Relaxed structures: Fm-3m Au(111) on Fm-3m Cs2PtCl6(111)

19 cells of Au(111) on 3 of Cs2PtCl6(111), with [5-3-2] along [1-21]; the film is strained by −1.9% and −1.9% in the plane and +2.6% along its normal. The learned potential PET-MAD placed the film on the substrate, for up to three pairs of terminations. DFT then relaxed up to 6 Å on each side of the interface, with the rest of the substrate held and the rest of the film rigid, and the same atoms of each slab alone.

The interface (Au95Cl72Cs24Pt12), relaxed in r2SCAN+rVV10:
203
Lattice="0 12.4348 0 -10.7689 -6.2174 0 0 0 48" pbc="T T F"
Cs -10.764 -2.073 7.302
Cs -7.174 4.145 7.302
Cs -3.585 10.362 7.302
Cl -9.109 -5.258 7.362
Cl -7.178 -1.908 7.363
Cl -8.832 0.957 7.365
Cl -5.52 0.959 7.362
Cl -1.653 0.957 7.365
Cl -3.589 4.309 7.363
Cl -5.242 7.174 7.365
Cl -1.93 7.176 7.362
Cl 0.001 10.527 7.363
Pt -10.765 -6.215 8.711
Pt -7.175 0.002 8.711
Pt -3.586 6.219 8.711
Cl -8.827 -0.952 10.069
Cl -5.525 -0.951 10.072
Cl -7.179 1.908 10.071
Cl 0.001 1.908 10.071
Cl -9.114 5.267 10.072
Cl -5.237 5.265 10.069
Cl -1.935 5.267 10.072
Cl -3.589 8.125 10.071
Cl -1.647 11.482 10.069
Cs -7.173 -4.14 10.216
Cs -10.763 2.077 10.216
Cs -3.584 2.077 10.216
Cs -7.179 0 13.15
Cs 0 0 13.15
Cs -3.59 6.217 13.15
Cl -8.833 -3.19 13.265
Cl -5.526 -3.19 13.265
Cl -3.59 0.163 13.265
Cl -9.115 3.027 13.265
Cl -5.243 3.027 13.265
Cl -1.936 3.027 13.265
Cl -7.179 6.38 13.265
Cl 0 6.38 13.265
Cl -1.654 9.245 13.265
Pt -7.179 -4.145 14.615
Pt -3.59 2.072 14.615
Pt 0 8.29 14.615
Cl -8.833 -5.1 15.965
Cl -7.179 -2.235 15.965
Cl -9.115 1.118 15.965
Cl -5.243 1.118 15.965
Cl -1.936 1.118 15.965
Cl -3.59 3.982 15.965
Cl -5.526 7.335 15.965
Cl -1.654 7.335 15.965
Cl 0 10.2 15.965
Cs -3.59 -2.073 16.081
Cs -7.179 4.145 16.081
Cs 0 4.145 16.081
Cs -7.179 -4.145 19.012
Cs -3.59 2.072 19.012
Cs 0 8.29 19.012
Cl -9.115 -1.118 19.127
Cl -5.243 -1.118 19.127
Cl -1.936 -1.118 19.127
Cl -7.179 2.235 19.127
Cl 0 2.235 19.127
Cl -8.833 5.1 19.127
Cl -5.526 5.1 19.127
Cl -1.654 5.1 19.127
Cl -3.59 8.453 19.127
Pt -3.59 -2.073 20.477
Pt -7.179 4.145 20.477
Pt 0 4.145 20.477
Cl -9.115 -3.027 21.827
Cl -5.243 -3.027 21.827
Cl -3.59 -0.163 21.827
Cl -8.833 3.19 21.827
Cl -5.526 3.19 21.827
Cl -1.654 3.19 21.827
Cl -7.179 6.054 21.827
Cl 0 6.054 21.827
Cl -1.936 9.408 21.827
Cs -7.179 0 21.942
Cs 0 0 21.942
Cs -3.59 6.217 21.942
Cs -7.182 4.133 24.886
Cs -0.011 4.138 24.887
Cs -3.591 10.359 24.89
Cl -7.185 -1.914 24.979
Cl -8.834 0.938 24.992
Cl -5.538 0.939 25.002
Cl -1.646 0.942 25.02
Cl -10.765 4.311 25.011
Cl -3.601 4.309 25.001
Cl -9.123 7.162 24.993
Cl -5.247 7.164 24.98
Cl -1.954 7.16 24.999
Pt -7.194 -0.019 26.376
Pt -10.755 6.212 26.395
Pt -3.609 6.217 26.379
Cs -7.18 -4.146 27.55
Cs -3.604 2.066 27.576
Cs -0.01 8.273 27.573
Cl -8.856 -0.981 27.739
Cl -3.612 8.132 27.746
Cl -10.751 -4.315 27.774
Cl -5.549 -0.974 27.758
Cl -7.202 1.883 27.762
Cl -9.09 5.259 27.76
Cl -5.269 5.269 27.751
Cl -1.965 5.266 27.768
Cl -1.624 11.477 27.79
Au -10.23 -4.527 30.788
Au -9.099 -1.907 30.787
Au -6.263 -1.583 30.798
Au -3.433 -1.257 30.806
Au -7.963 0.712 30.818
Au -6.825 3.328 30.798
Au -1.161 3.977 30.801
Au -8.528 5.611 30.777
Au -5.696 5.944 30.789
Au -2.858 6.27 30.825
Au -4.561 8.563 30.799
Au -0.601 11.502 30.812
Au -7.397 -4.2 30.913
Au -5.129 1.036 30.857
Au -2.297 1.361 30.875
Au -9.656 2.999 30.871
Au -3.996 3.655 30.866
Au -0.027 6.592 30.859
Au -1.73 8.889 30.855
Au -10.428 -2.869 33.267
Au -7.601 -2.533 33.285
Au -4.767 -2.22 33.273
Au -9.296 -0.253 33.284
Au -6.468 0.071 33.275
Au -3.634 0.397 33.299
Au -0.791 0.73 33.278
Au -8.159 2.367 33.292
Au -5.338 2.697 33.294
Au -2.491 3.025 33.299
Au -9.868 4.663 33.276
Au -7.038 4.988 33.263
Au -4.203 5.316 33.278
Au -1.367 5.634 33.288
Au -8.744 7.269 33.279
Au -5.891 7.595 33.289
Au -3.067 7.927 33.282
Au -0.232 8.256 33.302
Au -1.934 10.551 33.285
Au -8.895 -3.466 35.692
Au -6.061 -3.139 35.692
Au -10.595 -1.175 35.692
Au -7.761 -0.848 35.692
Au -4.927 -0.521 35.692
Au -2.094 -0.193 35.692
Au -9.462 1.443 35.692
Au -6.628 1.77 35.692
Au -3.794 2.097 35.692
Au -0.96 2.424 35.692
Au -8.328 4.061 35.692
Au -5.494 4.388 35.692
Au -2.66 4.715 35.692
Au -10.028 6.351 35.692
Au -7.194 6.678 35.692
Au -4.361 7.006 35.692
Au -1.527 7.333 35.692
Au -3.227 9.623 35.692
Au -0.393 9.951 35.692
Au -10.217 -4.453 38.132
Au -7.383 -4.126 38.132
Au -9.083 -1.835 38.132
Au -6.249 -1.508 38.132
Au -3.416 -1.181 38.132
Au -7.95 0.782 38.132
Au -5.116 1.11 38.132
Au -2.282 1.437 38.132
Au -9.65 3.073 38.132
Au -6.816 3.4 38.132
Au -3.982 3.728 38.132
Au -1.148 4.055 38.132
Au -8.517 5.691 38.132
Au -5.683 6.018 38.132
Au -2.849 6.345 38.132
Au -0.015 6.673 38.132
Au -4.549 8.636 38.132
Au -1.715 8.963 38.132
Au -0.582 11.581 38.132
Au -10.404 -2.817 40.633
Au -7.57 -2.489 40.633
Au -4.737 -2.162 40.633
Au -9.271 -0.199 40.633
Au -6.437 0.128 40.633
Au -3.603 0.456 40.633
Au -0.769 0.783 40.633
Au -8.137 2.419 40.633
Au -5.303 2.746 40.633
Au -2.469 3.074 40.633
Au -9.838 4.71 40.633
Au -7.004 5.037 40.633
Au -4.17 5.364 40.633
Au -1.336 5.691 40.633
Au -8.704 7.327 40.633
Au -5.87 7.655 40.633
Au -3.036 7.982 40.633
Au -0.202 8.309 40.633
Au -1.903 10.6 40.633

The strained slab of Fm-3m Au(111) alone (Au95), relaxed in r2SCAN+rVV10:
95
Lattice="0 12.4348 0 -10.7689 -6.2174 0 0 0 23.04" pbc="T T F"
Au -10.247 -4.539 6.629
Au -7.413 -4.212 6.629
Au -9.113 -1.921 6.629
Au -6.279 -1.594 6.629
Au -3.445 -1.266 6.629
Au -7.98 0.697 6.629
Au -5.146 1.024 6.629
Au -2.312 1.351 6.629
Au -9.68 2.988 6.629
Au -6.846 3.315 6.629
Au -4.012 3.642 6.629
Au -1.178 3.969 6.629
Au -8.546 5.605 6.629
Au -5.713 5.933 6.629
Au -2.879 6.26 6.629
Au -0.045 6.587 6.629
Au -4.579 8.55 6.629
Au -1.745 8.878 6.629
Au -0.612 11.496 6.629
Au -10.446 -2.903 9.103
Au -7.612 -2.576 9.103
Au -4.778 -2.249 9.103
Au -9.312 -0.285 9.103
Au -6.479 0.042 9.103
Au -3.645 0.369 9.103
Au -0.811 0.696 9.103
Au -8.179 2.332 9.103
Au -5.345 2.66 9.103
Au -2.511 2.987 9.103
Au -9.879 4.623 9.103
Au -7.045 4.95 9.103
Au -4.212 5.277 9.103
Au -1.378 5.605 9.103
Au -8.746 7.241 9.103
Au -5.912 7.568 9.103
Au -3.078 7.895 9.103
Au -0.244 8.223 9.103
Au -1.944 10.513 9.103
Au -8.923 -3.541 11.52
Au -6.089 -3.214 11.52
Au -10.623 -1.251 11.52
Au -7.789 -0.923 11.52
Au -4.955 -0.596 11.52
Au -2.121 -0.269 11.52
Au -9.49 1.367 11.52
Au -6.656 1.694 11.52
Au -3.822 2.022 11.52
Au -0.988 2.349 11.52
Au -8.356 3.985 11.52
Au -5.522 4.312 11.52
Au -2.688 4.639 11.52
Au -10.056 6.276 11.52
Au -7.222 6.603 11.52
Au -4.388 6.93 11.52
Au -1.555 7.257 11.52
Au -3.255 9.548 11.52
Au -0.421 9.875 11.52
Au -10.245 -4.529 13.96
Au -7.411 -4.202 13.96
Au -9.111 -1.911 13.96
Au -6.277 -1.584 13.96
Au -3.443 -1.257 13.96
Au -7.978 0.707 13.96
Au -5.144 1.034 13.96
Au -2.31 1.361 13.96
Au -9.678 2.997 13.96
Au -6.844 3.325 13.96
Au -4.01 3.652 13.96
Au -1.176 3.979 13.96
Au -8.544 5.615 13.96
Au -5.711 5.942 13.96
Au -2.877 6.27 13.96
Au -0.043 6.597 13.96
Au -4.577 8.56 13.96
Au -1.743 8.888 13.96
Au -0.61 11.505 13.96
Au -10.432 -2.892 16.462
Au -7.598 -2.565 16.462
Au -4.764 -2.238 16.462
Au -9.299 -0.274 16.462
Au -6.465 0.053 16.462
Au -3.631 0.38 16.462
Au -0.797 0.707 16.462
Au -8.165 2.343 16.462
Au -5.331 2.671 16.462
Au -2.497 2.998 16.462
Au -9.866 4.634 16.462
Au -7.032 4.961 16.462
Au -4.198 5.288 16.462
Au -1.364 5.616 16.462
Au -8.732 7.252 16.462
Au -5.898 7.579 16.462
Au -3.064 7.906 16.462
Au -0.23 8.234 16.462
Au -1.931 10.524 16.462
